Relaxed structures from a DFT study of randomly placed interstitial O atoms in ZrSi2 (Cmcm); 11.8 per 100 lattice sites

They can include metastable forms, forms that only their symmetry keeps from distorting, and reference structures, such as a clean host or a free molecule. Many lattices were held, and may come from another functional. Learned potentials proposed many of the starting structures, and made any amorphous part.

A periodic cell (24 O, 136 Si and 68 Zr atoms), relaxed in PBEsol with the lattice free:
228
Lattice="-0.0565 -15.2211 0.0122 3.7853 0.0257 -14.681 15.1701 0.0523 3.6772" pbc="T T T"
O 3.778 -5.503 -14.511
Si 3.901 -3.819 -14.014
Zr 3.729 -13.578 -13.793
Zr 5.778 -6.065 -13.815
Si 5.642 -0.76 -13.761
Zr 7.505 -13.593 -13.74
Si 5.603 -11.428 -13.707
Si 3.768 -8.477 -13.747
Si 7.567 -8.319 -13.744
O 7.469 -4.89 -13.654
Si 9.371 -14.457 -11.959
Si 3.761 -11.406 -11.951
Si 7.467 -11.384 -12.015
Si 11.384 -11.313 -12.031
Zr 9.423 -9.204 -11.97
Si 11.34 -6.829 -11.964
O 5.616 -2.579 -12.018
Si 5.556 -14.4 -11.94
Si 13.181 -14.418 -11.909
Zr 5.694 -9.251 -11.918
Zr 13.203 -9.16 -11.935
Si 3.833 -6.924 -11.929
Si 7.618 -6.879 -11.878
Si 5.22 -4.188 -11.865
Si 13.361 -3.686 -11.914
Zr 3.698 -1.496 -11.93
Zr 7.56 -1.523 -11.881
Zr 11.341 -1.542 -11.877
Zr 15.139 -1.522 -11.906
Si 9.471 -3.646 -11.772
Si 5.64 -11.466 -10.168
Si 9.87 -11.083 -10.209
Zr 16.871 -5.965 -10.161
Zr 13.218 -5.898 -10.155
Si 11.458 -3.744 -10.166
Zr 7.368 -13.687 -10.097
Zr 3.706 -13.574 -10.086
Zr 11.162 -13.604 -10.088
Zr 15.162 -13.471 -10.123
O 13.069 -12.696 -10.137
O 9.178 -12.6 -10.141
Si 17.128 -11.35 -10.1
Si 13.503 -11.087 -10.112
Si 7.616 -8.422 -10.098
Si 11.342 -8.278 -10.1
Si 15.108 -8.237 -10.14
Zr 9.507 -5.937 -10.128
Si 7.591 -3.822 -10.111
Si 15.096 -3.753 -10.125
Si 13.245 -0.758 -10.097
Si 5.547 -0.687 -10.075
Si 9.414 -0.728 -10.11
Si 17.024 -0.604 -10.104
Si 3.88 -8.407 -10.041
Zr 5.879 -6.023 -10.049
Si 3.598 -3.76 -9.895
O 3.832 -5.441 -9.495
O 7.755 -10.242 -8.373
O 15.264 -9.797 -8.378
Si 13.191 -14.49 -8.256
Si 15.186 -11.49 -8.28
Si 3.795 -11.391 -8.338
Si 7.69 -6.931 -8.262
Si 15.096 -6.759 -8.305
Si 17.607 -4.166 -8.349
Si 9.882 -4.045 -8.303
Si 5.713 -3.689 -8.297
Si 13.255 -3.675 -8.331
Zr 3.755 -1.597 -8.276
Zr 11.368 -1.608 -8.255
Zr 7.395 -1.494 -8.295
Zr 15.133 -1.507 -8.298
Si 9.297 -14.536 -8.193
Si 5.513 -14.374 -8.217
Si 16.964 -14.276 -8.24
Si 7.083 -11.761 -8.207
Zr 5.703 -9.306 -8.25
Zr 9.624 -9.211 -8.16
Zr 13.22 -9.053 -8.221
Zr 17.223 -9.149 -8.2
Si 3.834 -6.795 -8.219
Si 11.407 -6.695 -8.248
O 17.028 -2.607 -8.197
Si 10.808 -11.709 -8.141
O 9.315 -2.489 -8.088
O 11.575 -10.272 -7.846
Si 2.343 -11.062 -6.456
O 7.696 -4.965 -6.508
O 15.293 -4.873 -6.52
Si 3.756 -3.751 -6.451
Zr 7.452 -13.65 -6.362
Zr 11.205 -13.749 -6.41
Zr 3.682 -13.545 -6.356
Zr 15.083 -13.459 -6.361
Si 17.122 -11.351 -6.389
Si 13.737 -11.038 -6.362
Si 3.865 -8.409 -6.42
Si 7.605 -8.407 -6.408
Si 15.152 -8.174 -6.366
Si 11.404 -8.11 -6.363
Zr 17.006 -6.008 -6.359
Zr 1.899 -5.929 -6.409
Zr 5.715 -5.931 -6.436
Zr 13.277 -5.808 -6.358
Si 11.42 -3.743 -6.371
Si 14.717 -3.331 -6.382
Si 1.888 -0.815 -6.44
Si 9.391 -0.806 -6.37
Si 13.258 -0.757 -6.427
Si 5.589 -0.741 -6.422
Si 17.015 -0.586 -6.392
O 12.904 -12.461 -6.279
Si 9.263 -11.578 -6.34
Si 5.589 -11.456 -6.32
Zr 9.592 -5.898 -6.326
Si 7.134 -3.411 -6.328
O 1.642 -12.543 -6.179
O 11.503 -10.271 -4.782
Si 1.827 -14.598 -4.561
Si 5.596 -14.401 -4.555
Si 16.975 -14.335 -4.554
Si 7.462 -11.475 -4.557
Zr 9.457 -9.354 -4.604
Zr 5.686 -9.274 -4.587
Zr 2.049 -9.118 -4.586
Zr 17.071 -9.127 -4.619
Si 7.578 -6.987 -4.569
Si 3.838 -6.772 -4.637
Si 1.951 -3.721 -4.63
Si 5.485 -3.723 -4.601
Si 9.554 -3.59 -4.649
Zr 3.757 -1.573 -4.577
Zr 7.546 -1.511 -4.579
Zr 11.355 -1.526 -4.601
Zr 15.171 -1.503 -4.554
Si 13.18 -14.473 -4.524
Si 9.372 -14.404 -4.544
Si 10.875 -11.786 -4.525
Si 3.854 -11.349 -4.522
Si 15.152 -11.286 -4.475
Zr 13.294 -9.08 -4.547
Si 15.167 -6.786 -4.453
Si 11.413 -6.72 -4.515
Si 13.291 -3.643 -4.471
Si 16.975 -3.643 -4.48
Si 5.703 -11.485 -2.755
Si 13.144 -11.481 -2.806
Si 1.237 -11.04 -2.816
Si 7.548 -8.519 -2.756
Si 3.831 -8.305 -2.809
Si 11.293 -8.308 -2.754
Zr 2.025 -5.921 -2.781
Zr 5.646 -5.936 -2.763
O 7.508 -4.954 -2.782
Zr 3.754 -13.686 -2.749
Zr 7.501 -13.638 -2.707
Zr 11.329 -13.639 -2.693
Zr 15.013 -13.643 -2.706
Si 9.318 -11.467 -2.683
Si 15.187 -8.543 -2.711
Zr 9.375 -5.958 -2.727
Zr 13.354 -5.859 -2.691
O 11.3 -5.059 -2.661
Si 3.87 -3.712 -2.729
Si 15.196 -3.703 -2.696
Si 8.075 -3.394 -2.742
Si 11.536 -3.403 -2.71
Si 1.874 -0.847 -2.709
Si 5.658 -0.805 -2.747
Si 13.254 -0.835 -2.73
Si 9.489 -0.736 -2.726
O 1.963 -12.527 -2.631
O 15.263 -9.991 -1.538
O 3.566 -10.224 -1.072
Zr 13.099 -9.245 -0.975
Si 3.828 -6.901 -0.974
Si 15.204 -6.888 -0.977
Si 5.717 -3.615 -1.038
Si 1.856 -14.5 -0.859
Si 13.218 -14.493 -0.899
Si 5.634 -14.424 -0.888
Si 9.41 -14.364 -0.865
Si 4.174 -11.752 -0.865
Si 14.695 -11.499 -0.935
Si 7.556 -11.437 -0.86
Si 11.197 -11.392 -0.948
Zr 5.649 -9.34 -0.929
Zr 9.43 -9.27 -0.937
Zr 1.793 -9.082 -0.901
Si 7.511 -7.016 -0.932
Si 11.338 -6.878 -0.891
Si 2.057 -3.671 -0.934
Si 13.311 -3.644 -0.876
Zr 15.164 -1.57 -0.894
Zr 3.781 -1.526 -0.899
Zr 7.582 -1.499 -0.917
Zr 11.386 -1.52 -0.868
Si 9.58 -3.601 -0.844
O 13.3 -12.678 0.943
Si 9.456 -11.399 0.897
Si 12.945 -11.036 0.915
Si 7.54 -8.45 0.91
Si 11.304 -8.377 0.939
Si 15.074 -8.363 0.87
Zr 13.149 -5.979 0.894
Zr 5.603 -5.948 0.903
Zr 9.481 -5.912 0.854
O 7.494 -5.029 0.918
Si 11.486 -3.715 0.925
Si 4.39 -3.405 0.911
Si 7.885 -3.412 0.931
Si 5.681 -0.801 0.932
Si 9.468 -0.758 0.937
Zr 7.533 -13.597 0.971
Zr 11.257 -13.573 0.957
Zr 15.245 -13.584 0.976
Si 5.717 -11.453 0.994
Si 15.51 -3.48 0.957
Si 13.269 -0.76 0.962
O 15.131 -5.111 1.064
Si 15.074 -6.877 2.734
Si 11.269 -6.72 2.691
Si 13.228 -14.388 2.758
Si 11.319 -11.289 2.753
Zr 13.222 -9.15 2.804
Si 13.093 -3.683 2.809
Zr 15.129 -1.58 2.811
Si 15.161 -11.252 2.905

A periodic cell (24 O, 136 Si and 68 Zr atoms), relaxed in PBEsol with the lattice free:
228
Lattice="3.775 0.0193 -14.7273 15.0768 0.0363 3.6761 -0.041 -15.2788 3.6914" pbc="T T T"
Si 5.698 -0.715 -13.827
O 5.564 -2.702 -12.073
Si 9.303 -3.799 -11.987
Zr 7.521 -1.633 -11.979
Zr 11.157 -1.584 -11.991
Zr 5.639 -9.225 -11.913
Si 3.752 -6.922 -11.909
Si 7.5 -6.902 -11.924
Zr 3.765 -1.575 -11.899
Si 6.122 -4.233 -11.831
O 15.031 -4.871 -10.207
Si 18.482 -3.36 -10.157
Si 13.159 -0.883 -10.155
Zr 3.859 -13.593 -10.094
Zr 7.457 -13.537 -10.079
Si 5.599 -11.386 -10.132
Si 9.34 -11.413 -10.101
Si 3.723 -8.474 -10.113
Si 7.533 -8.524 -10.12
Si 11.267 -8.519 -10.131
Zr 5.638 -6.068 -10.068
Zr 9.368 -6.081 -10.072
Zr 13.149 -5.933 -10.103
Si 15.673 -3.341 -10.08
Si 9.347 -0.82 -10.146
Si 5.652 -0.738 -10.095
Si 17.087 -0.666 -10.105
O 11.189 -5.016 -10.037
Si 3.788 -3.881 -10.011
Si 7.709 -3.829 -10.016
Si 11.694 -3.419 -10.046
Si 14.988 -11.323 -8.383
Si 3.778 -11.236 -8.364
Si 5.644 -14.549 -8.264
Si 11.183 -11.402 -8.278
Si 7.533 -11.338 -8.312
Zr 9.39 -9.251 -8.278
Zr 13.164 -9.258 -8.333
Zr 5.636 -9.167 -8.309
Zr 16.91 -9.174 -8.325
Si 11.298 -7.019 -8.284
Si 7.508 -6.941 -8.314
Si 3.708 -6.782 -8.311
Si 15.062 -6.82 -8.28
Si 5.607 -3.798 -8.295
Si 9.448 -3.681 -8.267
Zr 3.789 -1.706 -8.272
Zr 7.481 -1.635 -8.282
Zr 11.262 -1.567 -8.256
Si 13.119 -14.513 -8.243
Si 9.328 -14.4 -8.214
Si 18.789 -11.284 -8.243
Si 13.33 -3.64 -8.218
Zr 15.124 -1.54 -8.232
Si 17.02 -3.634 -8.083
Si 5.506 -11.035 -6.494
Si 16.49 -11.038 -6.479
Si 15.011 -8.334 -6.455
Zr 5.562 -6.042 -6.454
Zr 9.378 -6.012 -6.46
Zr 16.933 -5.959 -6.472
Zr 13.221 -5.929 -6.484
Zr 7.516 -13.628 -6.378
Zr 11.18 -13.63 -6.397
Zr 15.155 -13.633 -6.404
O 5.572 -12.696 -6.43
O 17.025 -12.626 -6.447
Si 9.271 -11.396 -6.447
Si 12.92 -11.119 -6.44
Si 11.299 -8.451 -6.419
Si 7.515 -8.409 -6.441
Si 3.72 -8.314 -6.444
O 7.453 -5.071 -6.396
O 11.236 -5.054 -6.402
Si 3.82 -3.841 -6.44
Si 15.133 -3.755 -6.389
Si 7.977 -3.483 -6.387
Si 11.645 -3.438 -6.427
Si 1.935 -0.971 -6.41
Si 5.631 -0.853 -6.403
Si 13.209 -0.888 -6.409
Si 9.365 -0.81 -6.38
Si 16.997 -0.838 -6.413
Zr 3.656 -13.605 -6.346
O 13.229 -12.761 -6.327
Si 7.458 -11.284 -4.706
Si 11.145 -11.297 -4.688
Si 3.705 -11.157 -4.702
Si 9.335 -14.622 -4.628
Si 13.163 -14.637 -4.594
Zr 9.39 -9.201 -4.607
Zr 13.171 -9.193 -4.577
Zr 1.841 -9.065 -4.633
Zr 5.594 -9.132 -4.608
Zr 16.903 -9.067 -4.629
Si 7.514 -6.862 -4.581
Si 11.306 -6.863 -4.597
Si 3.71 -6.698 -4.618
Si 15.056 -6.688 -4.645
Si 1.876 -3.821 -4.646
Si 5.536 -3.805 -4.557
Si 16.997 -3.796 -4.61
Zr 3.78 -1.679 -4.568
Zr 15.115 -1.651 -4.569
Si 5.576 -14.622 -4.541
Si 17.009 -14.56 -4.543
Si 15.104 -11.199 -4.524
Si 13.278 -3.743 -4.536
Zr 7.48 -1.612 -4.5
Zr 11.34 -1.591 -4.515
Si 9.428 -3.687 -4.43
O 13.2 -13.143 -3.515
O 9.497 -12.788 -3.017
Si 13.038 -11.466 -3.04
O 1.762 -12.577 -2.909
Si 8.983 -11.207 -2.896
Si 17.196 -10.984 -2.905
Si 7.457 -3.884 -2.873
Zr 11.243 -13.863 -2.772
Zr 7.497 -13.682 -2.792
Si 5.13 -11.019 -2.772
Si 7.505 -8.441 -2.804
Si 11.276 -8.393 -2.785
Si 3.69 -8.317 -2.779
Si 15.025 -8.223 -2.805
Zr 1.829 -5.98 -2.765
Zr 5.607 -6.045 -2.819
Zr 9.408 -5.966 -2.811
Zr 13.176 -5.952 -2.797
Zr 16.948 -5.94 -2.784
Si 3.656 -3.845 -2.84
Si 15.111 -3.789 -2.757
Zr 15.154 -13.775 -2.738
Zr 3.69 -13.631 -2.739
O 5.629 -12.6 -2.686
Si 2.299 -11.028 -2.712
Si 11.436 -3.808 -2.748
Si 1.957 -0.81 -2.725
Si 9.415 -0.846 -2.694
Si 13.274 -0.822 -2.738
Si 5.581 -0.713 -2.745
O 16.837 -12.543 -2.463
O 9.45 -2.174 -1.415
Si 9.18 -3.852 -1.125
Si 14.429 -11.873 -0.969
O 15.162 -10.376 -0.974
O 11.282 -10.317 -1.027
Si 7.483 -6.961 -1.003
Si 11.273 -6.876 -0.976
Si 5.158 -4.242 -0.997
Si 1.891 -3.82 -0.972
Si 13.323 -3.742 -0.967
Si 1.891 -14.69 -0.912
Si 5.6 -14.561 -0.906
Si 13.193 -14.574 -0.885
Si 11.722 -11.918 -0.915
O 7.312 -10.228 -0.889
Zr 9.366 -9.344 -0.895
Zr 13.214 -9.251 -0.93
Zr 1.81 -9.206 -0.899
Zr 5.504 -9.122 -0.877
Si 3.691 -6.836 -0.909
Si 15.041 -6.717 -0.927
Zr 3.771 -1.663 -0.877
Zr 15.123 -1.606 -0.917
Zr 7.402 -1.464 -0.911
Zr 11.501 -1.535 -0.901
Si 16.95 -14.707 -0.844
Si 9.336 -14.541 -0.841
Si 7.902 -11.786 -0.826
O 5.74 -2.713 -0.76
Si 3.775 -11.272 -0.736
O 7.259 -4.973 0.634
O 11.157 -5.073 0.761
Zr 3.795 -13.669 0.896
O 1.913 -12.735 0.944
Si 7.476 -8.403 0.928
Si 11.276 -8.312 0.878
Si 15.015 -8.27 0.92
Zr 1.903 -6.116 0.933
Zr 9.223 -5.989 0.865
Zr 13.204 -5.872 0.911
Si 3.749 -3.932 0.93
Si 15.176 -3.764 0.875
Si 11.521 -3.455 0.917
Si 7.881 -3.434 0.861
Si 9.431 -0.713 0.937
Si 13.306 -0.728 0.937
Zr 15.072 -13.755 1
Zr 7.41 -13.68 0.97
Zr 11.272 -13.723 0.977
Si 5.535 -11.471 1.04
Si 1.602 -11.101 0.975
Si 3.688 -8.475 0.955
Zr 5.536 -6.146 0.958
Si 5.554 -0.626 0.987
Si 9.323 -11.608 1.062
Si 13.2 -11.635 1.074
O 0.068 -4.993 1.103
O 10.572 -3.241 2.356
Si 13.348 -3.573 2.582
Zr 9.318 -9.364 2.728
Zr 13.214 -9.224 2.73
Si 11.254 -6.913 2.742
Si 9.108 -3.94 2.737
Zr 15.205 -1.569 2.739
Si 1.906 -14.513 2.794
Si 13.178 -14.469 2.807
Si 5.551 -14.416 2.807
Si 9.36 -14.441 2.803
Si 11.073 -11.814 2.848
Si 7.468 -11.495 2.801
Si 3.782 -11.395 2.824
Si 14.913 -11.373 2.842
O 11.313 -10.167 2.817
Zr 5.615 -9.287 2.764
Si 7.494 -7.009 2.793
Si 15.034 -6.823 2.751
Zr 11.469 -1.339 2.82
Zr 15.04 -13.59 4.632
Si 9.25 -11.515 4.644
Si 15.03 -8.384 4.606
Si 11.259 -8.331 4.607
Zr 13.187 -5.932 4.607
Zr 7.456 -13.637 4.688
Zr 11.295 -13.637 4.716
Si 13.2 -11.457 4.693
Si 13.282 -14.459 6.427

A periodic cell (24 O, 136 Si and 68 Zr atoms), relaxed in PBEsol with the lattice free:
228
Lattice="3.763 -0.0019 -14.7539 -15.0612 0.0191 -3.6907 -3.784 15.2708 -0.0034" pbc="T T T"
Zr -11.258 1.615 -17.568
Si -9.314 3.802 -17.588
Si -11.257 6.973 -17.588
Si -11.323 11.449 -17.617
Si -13.234 14.478 -17.575
Zr -13.143 9.296 -17.499
Si -4.195 3.657 -15.815
O -11.428 5.022 -15.823
Si -13.171 11.608 -15.848
Zr -15.073 13.721 -15.756
Si -2.025 0.611 -15.683
Si -5.718 0.739 -15.748
Si -9.451 0.841 -15.71
Si -7.598 3.855 -15.746
Zr -9.431 6.047 -15.708
Zr -5.799 6.042 -15.721
Zr -1.742 6.313 -15.661
Si -3.801 8.34 -15.655
Si -11.28 8.383 -15.713
Si -7.549 8.382 -15.706
Si -9.026 11.07 -15.706
Zr -11.425 13.77 -15.733
Si -10.828 3.49 -15.634
Zr -13.22 6.16 -15.629
Si -5.725 11.39 -15.641
Zr -7.623 13.492 -15.623
Zr -3.937 13.597 -15.624
O -9.663 12.575 -15.48
O -1.932 2.756 -13.976
Si -3.83 11.224 -13.981
Zr -5.689 9.128 -13.878
Zr -13.111 9.31 -13.884
Si 0.104 11.397 -13.87
Si -13.286 14.586 -13.878
Si -9.449 14.655 -13.862
Zr -7.641 1.648 -13.784
Zr -11.326 1.676 -13.793
Zr -3.822 1.748 -13.825
Zr -0.031 1.7 -13.849
O -5.787 2.647 -13.825
Si -9.283 3.875 -13.773
Si -5.253 4.239 -13.799
Si -1.357 4.309 -13.771
Si 1.45 4.26 -13.829
Si -7.578 6.779 -13.848
Si -3.793 6.754 -13.841
Si -11.321 6.942 -13.794
Si 0.066 6.957 -13.808
Zr -9.383 9.113 -13.843
Zr -1.853 9.189 -13.84
O -11.15 10.43 -13.809
Si -7.469 11.235 -13.848
Si -14.664 11.89 -13.786
Si -11.901 11.908 -13.826
Si -5.764 14.521 -13.818
Si -1.958 14.565 -13.833
O 1.931 2.685 -13.681
Si -13.19 3.813 -13.7
O -9.576 12.523 -12.158
Si -11.237 3.938 -12.085
Si -1.941 0.725 -11.972
Si -9.487 0.774 -12.008
Si -7.524 3.964 -12.033
Zr -13.197 6.039 -11.975
Zr -9.468 6.095 -11.998
Zr -5.703 6.107 -11.968
Si -7.555 8.383 -11.987
Si -3.799 8.378 -11.989
Si -15.03 8.512 -12.007
Si -11.328 8.468 -11.963
Si 0.008 8.465 -11.991
Si -5.33 11 -12
Si -2.438 11.028 -12.003
Zr -7.64 13.53 -12.009
Zr -3.795 13.577 -11.989
Zr -15.335 13.693 -11.976
Si -5.654 0.708 -11.945
Si 1.847 0.717 -11.933
Si -3.665 4.01 -11.947
Zr -1.859 6.124 -11.941
Si -8.893 11.023 -11.926
O -5.716 12.625 -11.94
O -1.849 12.567 -11.91
Zr -11.242 13.744 -11.945
Si 0.05 4.003 -11.787
Si -13.152 11.506 -11.773
O -13.259 13.202 -11.393
O -13.267 2.201 -10.742
Si -13.026 3.867 -10.372
Zr -0.053 1.68 -10.17
Zr -3.778 1.752 -10.159
Si -8.916 4.239 -10.153
Si -5.35 4.195 -10.16
Si -14.995 7.021 -10.197
Si -11.337 6.958 -10.169
Zr -13.197 9.35 -10.181
O -0.029 10.27 -10.221
Zr -11.281 1.484 -10.132
Zr -7.688 1.655 -10.089
O -5.793 2.594 -10.072
Si -1.846 3.918 -10.139
Si -3.785 6.846 -10.117
Si -7.591 6.874 -10.105
Si 0.001 6.923 -10.116
Zr -9.452 9.213 -10.107
Zr -5.674 9.171 -10.095
Zr -1.956 9.176 -10.108
Si -15.191 11.445 -10.115
Si -13.242 14.496 -10.091
Si -9.402 14.517 -10.098
Si -5.73 14.549 -10.122
Si -2.014 14.476 -10.126
O -9.6 2.722 -9.968
Si -7.549 11.325 -9.974
Si -3.806 11.288 -9.965
Si -11.269 11.398 -10.049
Si -0.086 3.911 -8.384
O -11.278 4.986 -8.406
Si -13.245 0.663 -8.279
Si -5.695 0.678 -8.271
Si -1.969 0.842 -8.338
Si 1.757 0.792 -8.305
Si -11.834 3.427 -8.263
Si -14.613 3.493 -8.344
Si -3.673 3.966 -8.34
O -15.046 5.103 -8.291
Zr -13.151 6.118 -8.283
Zr -5.675 6.106 -8.289
Zr -1.867 6.097 -8.294
Zr -9.459 6.162 -8.261
Si -15.026 8.538 -8.325
Si -11.341 8.49 -8.301
Si -7.58 8.469 -8.263
Si -3.793 8.463 -8.287
Si -9.414 11.414 -8.28
Si -13.186 11.479 -8.329
Si -1.956 11.454 -8.27
Zr -15.136 13.624 -8.311
Zr -11.335 13.598 -8.317
Zr -7.568 13.571 -8.316
Zr -3.907 13.586 -8.319
Si -9.463 0.717 -8.199
Si -7.62 4.003 -8.165
Si -5.7 11.404 -8.241
Si -1.881 3.837 -6.678
Zr -3.79 1.645 -6.492
Zr -0.221 1.602 -6.485
Si -5.416 4.229 -6.487
Si -3.767 6.868 -6.462
Zr -5.695 9.215 -6.47
Zr -13.181 9.312 -6.462
Zr -1.871 9.264 -6.494
Si -11.385 11.433 -6.498
Si -7.631 11.391 -6.495
Si -3.723 11.407 -6.529
Si -15.053 11.456 -6.487
Si -17.009 14.411 -6.451
Si -13.24 14.385 -6.459
Si -9.498 14.371 -6.491
Si -2.072 14.438 -6.464
Si -5.737 14.54 -6.51
Zr -11.32 1.587 -6.408
Zr -7.624 1.609 -6.434
O -5.722 2.602 -6.414
Si -9.358 3.854 -6.402
Si -7.586 6.822 -6.45
Si -15.006 7.034 -6.43
Si -11.331 7.001 -6.415
Zr -9.454 9.261 -6.448
Si -13.193 3.724 -6.262
Si -11.294 3.84 -4.657
Zr -1.793 6.298 -4.713
Si -7.57 8.397 -4.655
Si -5.207 11.054 -4.656
Si -9.51 11.46 -4.731
Si -5.751 0.571 -4.636
Si -13.187 0.749 -4.623
Si -9.486 0.735 -4.639
Si -1.966 0.713 -4.623
Si -3.844 3.746 -4.624
Si -14.922 3.902 -4.552
Si -7.691 3.926 -4.631
Zr -13.166 6.059 -4.631
Zr -9.499 6.057 -4.63
Zr -5.66 6.1 -4.61
Si -11.316 8.54 -4.598
Si -3.731 8.49 -4.644
Si -15.051 8.597 -4.622
Si -16.878 11.434 -4.589
Si -1.829 11.416 -4.617
Si -13.213 11.455 -4.636
Zr -3.839 13.525 -4.583
Zr -15.1 13.614 -4.631
Zr -11.391 13.582 -4.632
Zr -7.688 13.634 -4.646
O -5.851 12.566 -4.498
O -2.344 4.366 -4.059
Si -9.467 3.844 -2.873
Si -11.343 11.396 -2.87
Zr -7.663 1.536 -2.83
Zr -11.323 1.644 -2.791
Zr -3.955 1.606 -2.764
O -5.834 2.6 -2.752
Si -5.461 4.22 -2.757
Si -11.35 6.89 -2.809
Si -7.586 6.887 -2.792
Si -3.649 6.9 -2.807
Zr -5.535 9.116 -2.776
Zr -13.204 9.272 -2.807
Zr -9.425 9.29 -2.793
Zr -1.831 9.272 -2.797
O -7.297 10.322 -2.802
Si -3.629 11.342 -2.788
Si -8.112 11.757 -2.799
Si -9.564 14.392 -2.764
Si -13.248 14.474 -2.817
Si -5.751 14.551 -2.77
Zr 0.018 1.58 -2.709
O -1.981 2.45 -2.628
Si -1.704 4.08 -2.52
O -6.587 4.524 -1.448
O -5.852 12.569 -1.074
Si -3.727 4.144 -1.035
Zr -3.82 13.537 -0.956
Si -1.949 0.702 -0.918
Zr -1.778 6.143 -0.909
Si -3.639 8.511 -0.93
Si -5.2 11.059 -0.923
